Relaxed structures from a DFT study of an O vacancy in amorphous In-Ga-Zn oxide (In:Ga:Zn = 2:1:3)

They can include metastable forms and reference structures, such as a clean host or a free molecule. Learned potentials proposed many of the starting structures, and made any amorphous part.

A periodic cell (Ga12In24O89Zn36, charge +2), relaxed in r2SCAN:
161
Lattice="12.5641 0 0 0 12.5641 0 0 0 12.5641" pbc="T T T"
In 9.753 1.532 0.124
Zn 5.515 7.01 0.175
O 8.585 10.196 0.167
O 2.751 2.078 0.282
O 3.788 4.934 0.364
O 0.871 6.921 0.378
Zn 4.042 9.791 0.427
O 10.28 5.587 0.626
In 0.32 8.884 0.737
O 5.774 2.256 0.843
O 6.638 5.498 0.798
Zn 2.648 6.397 0.817
O 3.936 11.93 0.785
O 0.659 0.335 0.859
Ga 0.897 2.177 0.882
O 3.939 7.898 0.939
O 11.52 2.506 1.138
O 8.659 3.108 1.143
Zn 1.971 11.584 1.154
O 7.02 8.097 1.314
Ga 11.616 12.283 1.489
O 11.657 10.403 1.647
In 5.246 4.166 1.654
O 9.809 0.178 1.831
O 6.898 11.642 1.833
Zn 6.404 9.753 1.949
Zn 8.799 11.094 1.941
Zn 6.455 0.973 2.058
Ga 10.595 6.134 2.328
O 11.398 7.834 2.334
O 1.584 8.773 2.697
O 4.651 9.907 2.729
Zn 4.181 11.879 2.728
O 1.166 2.667 2.808
O 2.435 6.034 2.816
In 7.174 6.606 2.838
Zn 11.789 3.326 2.879
Ga 8.394 3.259 2.97
O 11.996 5.241 3.103
O 5.134 6.272 3.063
In 3.743 7.846 3.067
Ga 10.941 9.455 3.132
O 2.253 11.763 3.103
In 0.653 6.95 3.236
O 7.817 1.529 3.338
O 6.946 4.334 3.317
Zn 2.269 4.195 3.39
O 9.147 5.988 3.418
O 9.172 9.824 3.379
O 11.892 0.226 3.451
O 4.172 3.495 3.457
Zn 10.003 1.07 3.58
O 5.29 0.517 3.745
O 10.076 3.047 3.856
In 1.203 0.818 4.144
Zn 5.349 4.831 4.424
In 1.616 10.061 4.355
Ga 4.59 2.033 4.551
O 11.928 9.977 4.611
O 7.086 7.808 4.7
Zn 4.95 10.135 4.671
In 7.36 12.555 4.655
O 6.839 10.536 4.829
O 3.409 8.864 4.96
Ga 8.334 9.191 4.992
O 9.44 12.478 5.034
Zn 11.276 11.781 5.132
O 0.286 7.415 5.233
O 2.934 1.573 5.284
O 1.656 4.86 5.346
Ga 9.517 6.209 5.274
O 9.858 7.993 5.354
O 1.366 11.662 5.63
O 5.917 2.569 5.733
O 0.055 2.24 5.775
Zn 10.869 3.179 5.752
Ga 0.152 5.763 5.975
O 10.938 5.197 6.054
O 4.97 5.612 6.053
Zn 11.546 8.623 6.085
Zn 1.786 2.999 6.159
O 8.016 5.59 6.156
O 4.463 11.068 6.395
In 7.634 3.616 6.504
Zn 3.163 5.531 6.538
In 6.401 6.973 6.569
Zn 3.064 12.522 6.637
O 7.351 0.088 6.761
O 9.392 2.567 6.824
O 8.382 9.766 6.819
Zn 9.412 0.529 7.017
O 11.335 12.363 7.009
In 6.541 10.732 7.137
In 3.69 9.205 7.182
O 1.612 9.309 7.291
Zn 6.101 1.358 7.358
Zn 12.404 1.427 7.592
O 2.807 3.854 7.561
O 5.729 8.727 7.557
In 0.41 11.109 7.577
O 0.384 6.227 7.797
O 1.608 0.344 7.888
O 3.165 7.073 7.873
O 11.527 9.418 7.858
O 4.41 0.802 8.024
Ga 1.398 7.711 8.201
O 6.967 2.816 8.333
In 9.45 9.343 8.502
O 12.124 3.705 8.581
O 6.283 6.019 8.627
In 11.009 5.5 8.679
O 9.923 7.319 8.698
In 3.86 2.563 8.868
Zn 1.364 4.333 8.854
O 9.04 4.765 8.982
O 9.276 0.772 9.051
O 6.42 11.28 9.248
O 3.857 10.026 9.272
In 9.002 2.761 9.39
Zn 6.416 4.243 9.501
In 8.104 6.648 9.474
Zn 4.604 12.091 9.55
O 12.196 1.162 9.556
In 4.162 6.185 9.571
O 0.347 10.973 9.749
Zn 1.48 0.646 9.817
Zn 11.979 9.228 9.843
O 2.115 2.564 9.945
O 9.734 10.837 9.928
Zn 8.094 12.072 9.885
O 4.566 4.136 10.036
O 1.173 8.228 9.964
O 7.777 8.709 9.955
In 5.748 9.262 9.988
Zn 10.984 12.377 10.017
O 2.225 5.484 10.237
Zn 12.143 2.864 10.395
In 2.151 10.212 10.465
O 11.639 5.745 10.718
O 2.909 12.242 10.711
O 5.005 1.262 10.864
O 5.104 7.439 10.868
O 7.406 3.419 11.01
Zn 0.811 6.552 11.042
O 10.242 2.992 11.187
O 8.57 6.659 11.524
In 2.758 3.795 11.551
O 7.766 0.569 11.718
Ga 6.493 1.96 11.722
Zn 10.529 7.008 11.67
O 11.333 8.812 11.671
Zn 10.258 10.499 11.871
O 0.652 3.524 12.048
O 5.7 10.077 11.973
Ga 3.694 0.704 12.103
Zn 7.936 8.484 12.105
O 10.866 12.357 12.06
Zn 11.465 4.25 12.442
In 8.353 4.74 12.441
Zn 7 11.431 12.375
O 1.985 9.989 12.546

A periodic cell (Ga12In24O89Zn36, charge +2), relaxed in HSE06:
161
Lattice="12.5641 0 0 0 12.5641 0 0 0 12.5641" pbc="T T T"
In 9.767 1.536 0.127
Zn 5.511 7.025 0.19
O 8.593 10.191 0.167
O 2.737 2.062 0.267
O 3.756 4.896 0.388
O 0.889 6.946 0.383
Zn 4.034 9.79 0.423
O 10.255 5.578 0.632
In 0.325 8.893 0.731
O 6.615 5.494 0.799
Zn 2.656 6.396 0.841
O 3.928 11.932 0.78
O 0.646 0.334 0.857
Ga 0.888 2.173 0.879
O 5.793 2.259 0.852
O 3.938 7.903 0.961
O 11.518 2.503 1.132
O 8.656 3.103 1.13
Zn 1.968 11.593 1.145
O 7.02 8.092 1.328
Ga 11.617 12.282 1.501
In 5.246 4.154 1.645
O 11.667 10.404 1.648
O 9.818 0.177 1.826
O 6.908 11.632 1.837
Zn 8.81 11.086 1.939
Zn 6.4 9.748 1.968
Zn 6.459 0.963 2.068
Ga 10.589 6.14 2.322
O 11.395 7.835 2.332
O 1.574 8.778 2.701
O 4.653 9.91 2.749
Zn 4.175 11.878 2.722
O 1.167 2.663 2.804
O 2.43 6.051 2.836
In 7.17 6.611 2.849
Zn 11.788 3.337 2.861
Ga 8.387 3.245 2.955
O 12.002 5.251 3.063
O 5.138 6.298 3.076
In 3.737 7.853 3.078
Ga 10.948 9.453 3.126
O 2.248 11.769 3.099
In 0.645 6.957 3.23
O 6.955 4.339 3.299
O 7.814 1.523 3.351
Zn 2.272 4.198 3.382
O 9.145 6.02 3.415
O 9.183 9.821 3.39
O 11.897 0.228 3.455
O 4.18 3.497 3.451
Zn 10 1.068 3.579
O 5.287 0.516 3.745
O 10.072 3.046 3.832
In 1.205 0.812 4.137
In 1.617 10.069 4.34
Zn 5.35 4.84 4.41
Ga 4.597 2.035 4.545
O 11.932 9.971 4.603
O 7.097 7.802 4.715
Zn 4.96 10.123 4.69
In 7.367 12.546 4.661
O 6.848 10.536 4.837
O 3.398 8.872 4.958
Ga 8.338 9.186 5.005
O 9.438 12.479 5.032
Zn 11.275 11.774 5.127
O 0.28 7.406 5.218
O 2.934 1.575 5.267
Ga 9.509 6.21 5.27
O 1.65 4.863 5.354
O 9.845 7.989 5.389
O 1.361 11.653 5.617
O 5.92 2.581 5.726
Zn 10.865 3.193 5.738
O 0.05 2.236 5.783
O 10.941 5.199 6.013
O 4.973 5.608 6.05
Ga 0.148 5.768 5.979
Zn 1.782 3.003 6.14
O 8.011 5.578 6.15
Zn 11.55 8.619 6.076
O 4.467 11.059 6.411
In 7.64 3.611 6.496
Zn 3.17 5.523 6.548
In 6.398 6.96 6.57
Zn 3.07 12.521 6.627
O 7.335 0.08 6.753
O 9.384 2.567 6.789
O 8.379 9.768 6.833
Zn 9.411 0.54 7.009
O 11.336 12.328 7.008
In 6.542 10.724 7.142
In 3.694 9.203 7.189
O 1.628 9.302 7.303
Zn 6.109 1.371 7.352
O 5.723 8.72 7.521
Zn 12.415 1.374 7.565
O 2.791 3.848 7.561
In 0.416 11.087 7.572
O 0.367 6.251 7.792
O 1.616 0.31 7.877
O 3.168 7.06 7.891
O 11.53 9.409 7.858
O 4.416 0.832 8.03
Ga 1.407 7.708 8.207
O 6.984 2.832 8.323
In 9.457 9.34 8.497
O 12.126 3.748 8.611
O 6.301 6.034 8.639
In 11.019 5.519 8.73
O 9.933 7.332 8.756
In 3.84 2.576 8.862
Zn 1.369 4.345 8.862
O 9.264 0.8 9.046
O 9.06 4.776 9.003
O 6.417 11.274 9.241
O 3.866 9.998 9.281
In 8.994 2.779 9.407
O 12.203 1.153 9.526
Zn 6.411 4.244 9.493
In 8.109 6.654 9.488
Zn 4.618 12.108 9.547
In 4.162 6.187 9.587
O 0.379 10.962 9.733
Zn 1.484 0.629 9.799
Zn 11.995 9.231 9.845
O 9.729 10.84 9.906
Zn 8.092 12.082 9.876
O 2.119 2.556 9.95
O 4.56 4.14 10.012
O 1.182 8.227 9.964
O 7.761 8.706 9.952
In 5.746 9.26 10
Zn 10.955 12.408 10.009
O 2.234 5.48 10.256
Zn 12.147 2.845 10.382
In 2.164 10.208 10.456
O 2.922 12.233 10.7
O 11.646 5.759 10.751
O 5.013 1.259 10.882
O 5.097 7.438 10.872
O 7.403 3.425 11.017
Zn 0.823 6.561 11.055
O 10.25 2.968 11.178
O 8.559 6.658 11.533
In 2.739 3.784 11.557
O 7.759 0.563 11.713
Ga 6.5 1.958 11.73
Zn 10.519 7.016 11.682
O 11.338 8.82 11.675
Zn 10.253 10.507 11.851
O 0.645 3.511 12.047
O 5.701 10.066 11.977
O 10.852 12.368 12.047
Ga 3.691 0.699 12.092
Zn 7.924 8.489 12.111
Zn 11.45 4.251 12.421
Zn 7.005 11.423 12.388
In 8.328 4.749 12.457
O 1.983 9.994 12.532

A periodic cell (Ga12In24O89Zn36, charge +2), relaxed in r2SCAN:
161
Lattice="12.5641 0 0 0 12.5641 0 0 0 12.5641" pbc="T T T"
In 9.72 1.557 0.136
Zn 5.559 6.991 0.236
O 8.573 10.208 0.186
O 2.756 2.113 0.292
O 3.768 4.998 0.258
O 0.857 6.932 0.406
Zn 4.013 9.77 0.429
O 10.249 5.593 0.632
In 0.28 8.893 0.735
Zn 2.642 6.445 0.807
O 3.912 11.924 0.785
O 0.657 0.342 0.859
Ga 0.88 2.184 0.877
O 5.752 2.269 0.85
O 6.659 5.408 0.989
O 3.966 7.885 0.987
O 11.504 2.511 1.133
O 8.62 3.13 1.226
Zn 1.95 11.572 1.163
O 7.006 8.069 1.338
Ga 11.595 12.299 1.466
In 5.084 4.147 1.578
O 11.639 10.421 1.643
O 9.788 0.192 1.835
O 6.877 11.649 1.833
Zn 6.372 9.757 1.889
Zn 8.776 11.108 1.964
Zn 6.442 0.98 2.064
Ga 10.59 6.155 2.322
O 11.397 7.854 2.333
O 1.596 8.771 2.697
Zn 4.169 11.848 2.725
O 1.161 2.669 2.806
O 2.453 6.022 2.804
O 4.654 9.889 2.752
Zn 11.787 3.333 2.873
In 7.187 6.63 2.915
Ga 8.416 3.255 3.06
O 12.001 5.252 3.074
O 5.158 6.196 3.073
In 3.761 7.818 3.102
Ga 10.927 9.471 3.131
O 2.24 11.749 3.107
In 0.659 6.953 3.212
O 11.88 0.216 3.448
O 7.789 1.527 3.358
O 4.182 3.474 3.421
Zn 2.236 4.197 3.407
O 9.165 6.064 3.445
O 9.158 9.834 3.393
Zn 10.008 1.057 3.591
O 5.267 0.497 3.732
O 10.122 3.018 3.874
O 7.24 4.304 4.019
In 1.182 0.799 4.141
Zn 5.322 4.788 4.436
In 1.614 10.048 4.36
Ga 4.543 1.991 4.54
O 11.926 9.992 4.6
O 7.07 7.824 4.735
Zn 4.955 10.123 4.689
In 7.336 12.56 4.677
O 6.833 10.546 4.866
O 3.415 8.843 4.979
Ga 8.323 9.213 5.019
O 9.422 12.478 5.046
Zn 11.26 11.78 5.143
O 0.301 7.435 5.213
O 2.885 1.569 5.27
O 1.662 4.88 5.338
Ga 9.5 6.254 5.319
O 9.854 8.038 5.389
O 1.36 11.647 5.641
O 0.035 2.251 5.791
O 5.784 2.543 5.764
Zn 10.858 3.209 5.779
O 10.946 5.23 6.044
Ga 0.154 5.788 5.965
Zn 1.76 3.014 6.146
O 4.992 5.616 6.069
Zn 11.565 8.644 6.072
In 7.572 3.684 6.22
O 8.109 5.713 6.402
O 4.446 11.069 6.405
Zn 3.183 5.539 6.557
In 6.405 6.991 6.626
Zn 3.053 12.519 6.648
O 7.33 0.108 6.782
O 9.323 2.63 6.783
O 8.346 9.759 6.858
Zn 9.392 0.578 7.004
O 11.317 12.375 7.014
In 3.682 9.212 7.205
In 6.518 10.757 7.172
O 1.606 9.307 7.32
Zn 6.122 1.423 7.388
O 2.777 3.865 7.545
Zn 12.397 1.42 7.59
O 5.712 8.75 7.593
In 0.389 11.106 7.587
O 0.376 6.245 7.793
O 11.502 9.438 7.838
O 1.598 0.331 7.9
O 3.172 7.075 7.899
O 4.42 0.807 8.031
O 6.997 2.956 8.204
Ga 1.41 7.705 8.225
In 9.438 9.379 8.526
O 12.088 3.726 8.597
In 11.036 5.554 8.729
O 6.257 6.086 8.694
In 3.844 2.577 8.828
Zn 1.339 4.323 8.849
O 9.249 0.826 9.033
O 10.04 7.423 9.013
O 9.097 4.854 9.103
In 8.971 2.83 9.272
O 3.84 10.031 9.31
O 6.399 11.297 9.286
Zn 6.396 4.269 9.45
In 8.107 6.681 9.508
O 12.179 1.172 9.554
In 4.159 6.202 9.622
Zn 4.582 12.11 9.567
Zn 1.461 0.666 9.824
Zn 11.943 9.179 9.829
O 0.295 10.955 9.758
O 2.103 2.567 9.911
O 9.695 10.886 9.941
Zn 8.073 12.127 9.881
O 4.547 4.133 10.015
O 1.154 8.225 9.982
O 7.757 8.734 9.972
In 5.728 9.267 10.024
Zn 10.97 12.388 10.022
O 2.199 5.493 10.223
Zn 12.052 2.868 10.398
In 2.11 10.228 10.47
O 2.874 12.255 10.727
O 11.65 5.726 10.781
O 4.988 1.255 10.88
O 5.091 7.445 10.942
O 7.351 3.453 11.004
Zn 0.807 6.558 11.072
O 10.171 3.011 11.195
In 2.715 3.794 11.511
O 8.489 6.661 11.58
Zn 10.47 7.019 11.618
O 7.748 0.598 11.733
Ga 6.469 1.983 11.715
O 11.306 8.818 11.681
Zn 10.242 10.512 11.872
O 0.63 3.506 12.034
O 5.711 10.061 12.031
Ga 3.673 0.71 12.117
Zn 7.923 8.503 12.127
O 10.849 12.376 12.07
Zn 11.454 4.279 12.432
Zn 6.998 11.455 12.374
In 8.338 4.72 12.46
O 1.973 9.975 12.553

A periodic cell (Ga12In24O89Zn36, charge +2), relaxed in HSE06:
161
Lattice="12.5641 0 0 0 12.5641 0 0 0 12.5641" pbc="T T T"
In 9.731 1.561 0.139
O 8.58 10.204 0.184
O 2.745 2.102 0.272
O 3.731 4.963 0.28
Zn 5.546 6.997 0.254
O 0.872 6.958 0.403
Zn 4 9.769 0.429
O 10.223 5.583 0.644
In 0.287 8.901 0.732
Zn 2.644 6.443 0.832
O 3.902 11.929 0.783
O 0.646 0.346 0.857
Ga 0.874 2.185 0.874
O 5.767 2.26 0.855
O 6.63 5.4 1.009
O 3.961 7.89 1.009
O 11.502 2.511 1.129
O 8.616 3.127 1.223
Zn 1.947 11.584 1.155
O 7.004 8.068 1.34
Ga 11.596 12.296 1.467
In 5.073 4.116 1.555
O 11.65 10.42 1.644
O 9.799 0.19 1.828
O 6.887 11.639 1.832
Zn 6.358 9.756 1.889
Zn 8.786 11.1 1.961
Zn 6.449 0.968 2.076
Ga 10.58 6.161 2.323
O 11.393 7.855 2.331
O 1.582 8.775 2.704
Zn 4.164 11.851 2.721
O 1.165 2.67 2.799
O 2.445 6.042 2.824
O 4.655 9.894 2.769
Zn 11.79 3.344 2.859
In 7.182 6.661 2.926
O 12.003 5.264 3.041
Ga 8.418 3.237 3.059
O 5.168 6.243 3.103
In 3.754 7.827 3.116
Ga 10.937 9.471 3.129
O 2.236 11.754 3.103
In 0.65 6.962 3.213
O 7.794 1.511 3.368
O 4.197 3.486 3.41
Zn 2.241 4.206 3.404
O 9.153 6.096 3.443
O 9.173 9.837 3.404
O 11.89 0.214 3.451
Zn 10.016 1.048 3.589
O 5.264 0.502 3.732
O 10.127 3.01 3.856
O 7.262 4.284 4.031
In 1.188 0.793 4.131
In 1.616 10.057 4.348
Zn 5.348 4.8 4.422
Ga 4.55 2 4.533
O 11.932 9.984 4.597
Zn 4.968 10.111 4.705
In 7.349 12.553 4.686
O 7.085 7.828 4.753
O 6.844 10.55 4.873
O 3.406 8.855 4.976
Ga 8.333 9.217 5.033
O 9.426 12.48 5.047
Zn 11.264 11.772 5.141
O 2.884 1.574 5.248
O 0.294 7.426 5.205
O 1.652 4.882 5.343
Ga 9.488 6.26 5.321
O 9.845 8.038 5.417
O 1.359 11.64 5.629
O 0.028 2.248 5.801
O 5.78 2.559 5.76
Zn 10.852 3.22 5.767
O 10.945 5.231 6
Ga 0.146 5.791 5.971
Zn 1.754 3.017 6.126
O 4.992 5.614 6.063
Zn 11.566 8.639 6.071
In 7.579 3.68 6.218
O 8.097 5.704 6.392
O 4.452 11.059 6.421
Zn 3.188 5.533 6.562
In 6.401 6.975 6.626
Zn 3.061 12.517 6.638
O 7.315 0.102 6.775
O 9.318 2.628 6.762
O 8.355 9.782 6.869
Zn 9.392 0.584 6.998
O 11.323 12.336 7.015
In 3.69 9.208 7.212
In 6.521 10.75 7.176
O 1.625 9.302 7.327
Zn 6.125 1.436 7.376
O 2.755 3.863 7.543
Zn 12.41 1.368 7.564
O 5.713 8.742 7.556
In 0.402 11.086 7.584
O 0.359 6.265 7.79
O 1.609 0.303 7.888
O 3.173 7.064 7.915
O 11.515 9.424 7.85
O 4.424 0.838 8.038
O 7.014 2.96 8.2
Ga 1.416 7.705 8.229
In 9.449 9.372 8.518
O 12.084 3.77 8.626
O 6.265 6.092 8.706
In 3.816 2.591 8.817
Zn 1.336 4.345 8.85
In 11.032 5.57 8.771
O 9.242 0.843 9.028
O 10 7.413 8.971
O 9.101 4.852 9.12
In 8.969 2.839 9.282
O 3.852 9.998 9.318
O 6.399 11.288 9.28
Zn 6.391 4.262 9.444
O 12.185 1.164 9.526
In 8.103 6.679 9.521
In 4.159 6.2 9.632
Zn 4.603 12.132 9.568
O 0.341 10.954 9.745
Zn 1.465 0.645 9.807
Zn 11.967 9.201 9.842
O 2.101 2.559 9.915
O 9.698 10.881 9.92
Zn 8.076 12.128 9.872
O 4.538 4.134 9.99
O 1.164 8.227 9.98
O 7.742 8.726 9.978
In 5.727 9.262 10.039
Zn 10.94 12.421 10.014
O 2.205 5.493 10.237
Zn 12.063 2.851 10.383
In 2.133 10.223 10.464
O 2.892 12.246 10.715
O 11.644 5.755 10.803
O 5.001 1.244 10.898
O 5.084 7.439 10.947
O 7.344 3.461 11.021
Zn 0.812 6.569 11.076
O 10.183 2.982 11.185
In 2.69 3.787 11.51
O 8.483 6.656 11.587
O 7.749 0.591 11.726
Ga 6.479 1.977 11.721
Zn 10.464 7.022 11.659
O 11.31 8.825 11.685
Zn 10.236 10.519 11.856
O 0.619 3.5 12.032
O 5.706 10.055 12.037
Ga 3.672 0.706 12.107
Zn 7.909 8.509 12.121
O 10.839 12.384 12.061
Zn 11.427 4.268 12.416
Zn 7.004 11.448 12.385
In 8.303 4.731 12.486
O 1.97 9.981 12.54

A periodic cell (Ga12In24O89Zn36, charge +2), relaxed in r2SCAN:
161
Lattice="12.5641 0 0 0 12.5641 0 0 0 12.5641" pbc="T T T"
O 2.031 9.999 0.003
In 9.602 1.496 0.121
Zn 11.322 3.983 0.103
Zn 5.488 7.017 0.241
O 8.539 10.252 0.18
O 2.733 2.126 0.289
O 3.667 5.018 0.273
O 10.38 5.606 0.35
O 0.787 6.983 0.369
Zn 4.143 9.78 0.529
In 0.306 8.984 0.746
O 5.733 2.337 0.843
O 6.578 5.475 0.837
Zn 2.56 6.478 0.804
O 3.97 11.972 0.751
O 0.67 0.318 0.87
Ga 0.896 2.155 0.916
O 3.921 7.881 1.001
O 11.497 2.386 1.241
O 8.645 3.188 1.169
Zn 2.003 11.579 1.151
Ga 11.588 12.347 1.499
In 5.045 4.221 1.568
O 6.93 8.191 1.61
O 11.639 10.468 1.704
O 9.774 0.221 1.852
Zn 8.801 11.142 1.919
O 6.901 11.765 1.915
Zn 6.547 1.166 2.093
Ga 10.534 6.104 2.154
O 11.271 7.822 2.292
Zn 6.533 9.857 2.493
O 1.499 8.773 2.675
O 4.585 9.935 2.709
Zn 4.224 11.932 2.678
O 1.174 2.661 2.83
O 8.942 5.568 2.773
O 2.389 6.055 2.81
O 11.957 5.23 2.911
Zn 11.831 3.292 2.968
Ga 8.518 3.572 3.014
O 5.117 6.118 3.002
In 7.154 6.579 2.978
In 3.752 7.78 3.114
Ga 10.89 9.451 3.104
O 2.281 11.765 3.096
In 0.559 6.946 3.16
O 7.847 1.716 3.413
O 4.126 3.47 3.399
Zn 2.231 4.223 3.412
O 9.126 9.847 3.352
O 11.854 0.279 3.47
Zn 9.929 1.165 3.584
O 5.284 0.574 3.728
O 10.149 3.102 3.928
In 1.191 0.767 4.123
O 7.141 4.303 4.071
In 1.58 10.053 4.321
Ga 4.493 2.018 4.547
Zn 5.252 4.759 4.46
In 7.341 12.55 4.545
O 11.876 9.989 4.583
O 6.772 10.5 4.552
Zn 4.816 10.204 4.673
O 7.046 7.789 4.756
O 3.365 8.852 4.949
Ga 8.295 9.186 4.948
O 9.397 12.532 5.034
Zn 11.213 11.793 5.103
O 0.231 7.409 5.166
O 9.826 7.971 5.216
O 2.839 1.562 5.281
O 1.604 4.845 5.328
O 1.329 11.634 5.619
O 5.61 2.674 5.835
Zn 10.824 3.255 5.822
O 12.541 2.28 5.879
O 4.791 5.818 5.908
Ga 0.156 5.802 5.987
Zn 11.524 8.646 6.008
In 7.543 3.598 6.124
Zn 1.728 3.004 6.162
Ga 9.484 6.504 6.226
O 10.943 5.262 6.291
O 4.438 11.098 6.382
O 7.922 5.627 6.465
O 7.226 0.136 6.648
Zn 3.097 5.549 6.605
In 6.286 6.973 6.638
Zn 3.017 12.522 6.647
O 8.367 9.922 6.683
O 9.303 2.66 6.827
Zn 9.334 0.58 6.994
O 11.268 12.269 7.009
In 3.67 9.237 7.207
In 6.505 10.791 7.152
O 1.591 9.289 7.266
Zn 6.073 1.452 7.368
O 5.706 8.8 7.52
Zn 12.361 1.3 7.551
O 2.735 3.869 7.568
In 0.351 11.025 7.595
O 0.491 6.228 7.782
O 11.487 9.293 7.846
O 1.565 0.247 7.905
O 3.206 7.105 7.933
O 4.376 0.828 8.027
O 9.592 7.217 8.002
O 6.991 2.964 8.194
Ga 1.443 7.724 8.246
In 9.421 9.4 8.38
In 11.005 5.634 8.668
O 6.161 6.069 8.697
O 12.031 3.855 8.825
In 3.808 2.585 8.865
Zn 1.304 4.364 8.854
O 9.194 0.85 9.001
O 6.412 11.333 9.247
In 8.949 2.866 9.28
O 3.872 10.1 9.281
Zn 6.326 4.249 9.435
O 9.152 4.921 9.429
O 12.147 1.152 9.503
In 8.024 6.697 9.478
Zn 4.571 12.113 9.537
O 7.786 8.744 9.616
In 4.114 6.232 9.682
Zn 1.439 0.68 9.801
O 0.245 10.88 9.759
O 2.048 2.58 9.925
Zn 11.989 9.016 9.9
O 9.675 10.871 9.876
Zn 8.079 12.132 9.902
O 4.486 4.155 10.048
O 1.367 8.307 9.993
In 5.782 9.296 9.988
Zn 11.012 12.31 10.004
O 11.582 6.883 10.206
O 2.126 5.52 10.269
Zn 12.028 2.796 10.452
In 2.136 10.273 10.485
O 2.855 12.297 10.716
O 4.965 1.306 10.849
O 5.135 7.485 10.927
O 7.337 3.472 10.985
Zn 0.78 6.673 11.043
O 10.174 2.932 11.227
In 2.635 3.815 11.529
O 8.442 6.874 11.601
Ga 6.44 2.023 11.712
Zn 10.434 7.192 11.724
O 7.685 0.595 11.762
O 11.309 8.971 11.802
Zn 10.191 10.557 11.836
O 5.752 10.026 11.981
Ga 3.669 0.747 12.095
O 0.549 3.496 12.08
O 10.821 12.397 12.06
In 8.316 4.811 12.413
Zn 7.811 8.52 12.47
Zn 6.901 11.459 12.485

A periodic cell (Ga12In24O89Zn36, charge +2), relaxed in HSE06:
161
Lattice="12.5641 0 0 0 12.5641 0 0 0 12.5641" pbc="T T T"
In 9.608 1.486 0.116
Zn 11.306 3.962 0.086
O 8.538 10.24 0.191
O 2.72 2.116 0.266
O 3.624 4.986 0.302
Zn 5.476 7.033 0.254
O 10.373 5.59 0.358
O 0.788 7.001 0.36
Zn 4.131 9.782 0.53
In 0.307 8.989 0.74
O 3.957 11.981 0.748
O 5.747 2.349 0.85
O 6.549 5.469 0.831
Zn 2.55 6.478 0.825
O 0.661 0.321 0.877
Ga 0.89 2.153 0.909
O 3.908 7.885 1.02
Zn 2.001 11.588 1.137
O 11.499 2.382 1.237
O 8.649 3.184 1.17
Ga 11.588 12.342 1.503
In 5.034 4.216 1.557
O 6.925 8.181 1.614
O 11.633 10.462 1.699
O 9.781 0.224 1.847
Zn 8.809 11.145 1.925
O 6.909 11.759 1.918
Zn 6.547 1.161 2.097
Ga 10.527 6.095 2.157
O 11.255 7.812 2.302
Zn 6.529 9.856 2.5
O 8.915 5.572 2.73
O 1.464 8.78 2.673
O 4.586 9.937 2.719
Zn 4.223 11.929 2.67
O 1.179 2.66 2.821
O 2.373 6.078 2.828
O 11.952 5.238 2.916
Zn 11.834 3.296 2.955
Ga 8.515 3.566 3.018
O 5.121 6.136 3.01
In 7.149 6.59 2.993
In 3.745 7.78 3.12
Ga 10.891 9.447 3.1
O 2.279 11.761 3.087
In 0.542 6.956 3.168
O 7.846 1.707 3.415
O 4.133 3.48 3.394
Zn 2.231 4.233 3.407
O 9.128 9.839 3.355
O 11.862 0.284 3.471
Zn 9.923 1.166 3.582
O 5.28 0.579 3.721
O 10.151 3.106 3.915
In 1.203 0.753 4.098
O 7.162 4.305 4.09
In 1.579 10.059 4.303
Ga 4.494 2.023 4.537
Zn 5.266 4.764 4.452
In 7.338 12.552 4.549
O 11.873 9.986 4.575
O 6.777 10.507 4.553
Zn 4.827 10.181 4.688
O 7.048 7.792 4.758
O 3.352 8.853 4.935
Ga 8.294 9.188 4.955
O 9.391 12.534 5.031
Zn 11.216 11.797 5.097
O 0.218 7.401 5.166
O 9.812 7.972 5.242
O 2.834 1.563 5.257
O 1.599 4.85 5.328
O 1.323 11.628 5.598
O 5.617 2.673 5.82
Zn 10.808 3.269 5.819
O 12.523 2.299 5.905
O 4.813 5.791 5.929
Ga 0.157 5.805 5.995
Zn 11.519 8.65 6.002
Zn 1.718 3.006 6.144
In 7.529 3.623 6.141
O 10.944 5.276 6.309
Ga 9.483 6.512 6.257
O 4.437 11.091 6.392
O 7.915 5.647 6.472
O 7.202 0.122 6.634
Zn 3.105 5.548 6.606
In 6.28 6.975 6.641
Zn 3.017 12.525 6.635
O 8.358 9.92 6.693
O 9.277 2.674 6.803
Zn 9.323 0.595 6.983
O 11.273 12.246 7.004
In 3.672 9.248 7.222
In 6.503 10.786 7.159
O 1.605 9.291 7.278
Zn 6.075 1.457 7.355
Zn 12.356 1.271 7.543
O 5.697 8.801 7.481
O 2.727 3.866 7.558
In 0.352 11.012 7.585
O 0.504 6.236 7.78
O 11.48 9.296 7.849
O 1.563 0.217 7.889
O 3.218 7.104 7.943
O 4.376 0.856 8.038
O 9.602 7.22 8.025
O 6.975 2.98 8.191
Ga 1.46 7.723 8.246
In 9.417 9.404 8.378
In 11.01 5.629 8.676
O 6.178 6.087 8.717
In 3.813 2.615 8.849
O 12.047 3.877 8.844
Zn 1.318 4.38 8.858
O 9.155 0.878 8.971
O 6.422 11.326 9.242
In 8.925 2.871 9.287
O 3.883 10.086 9.29
Zn 6.333 4.262 9.448
O 9.151 4.914 9.397
O 12.16 1.137 9.499
In 8.039 6.699 9.484
Zn 4.59 12.126 9.54
O 7.778 8.738 9.598
In 4.126 6.24 9.687
Zn 1.468 0.695 9.77
O 0.256 10.872 9.751
O 2.071 2.586 9.918
Zn 11.996 9.005 9.896
O 9.691 10.87 9.869
Zn 8.104 12.139 9.894
O 4.486 4.167 10.032
O 1.372 8.318 9.983
In 5.789 9.301 10.008
Zn 11.104 12.248 10.046
O 11.594 6.872 10.201
O 2.147 5.526 10.279
Zn 12.017 2.78 10.436
In 2.145 10.276 10.477
O 2.864 12.292 10.704
O 4.984 1.296 10.87
O 5.124 7.495 10.932
O 7.339 3.481 11.001
Zn 0.797 6.686 11.036
O 10.172 2.908 11.221
In 2.617 3.811 11.528
O 8.454 6.859 11.602
Ga 6.452 2.023 11.723
Zn 10.46 7.164 11.726
O 7.696 0.598 11.772
O 11.314 8.96 11.801
Zn 10.18 10.539 11.839
O 5.726 10.051 11.973
Ga 3.669 0.745 12.083
O 0.542 3.483 12.071
O 10.822 12.38 12.071
In 8.296 4.815 12.452
Zn 7.853 8.492 12.506
Zn 6.906 11.451 12.495
O 2.019 10.005 12.55
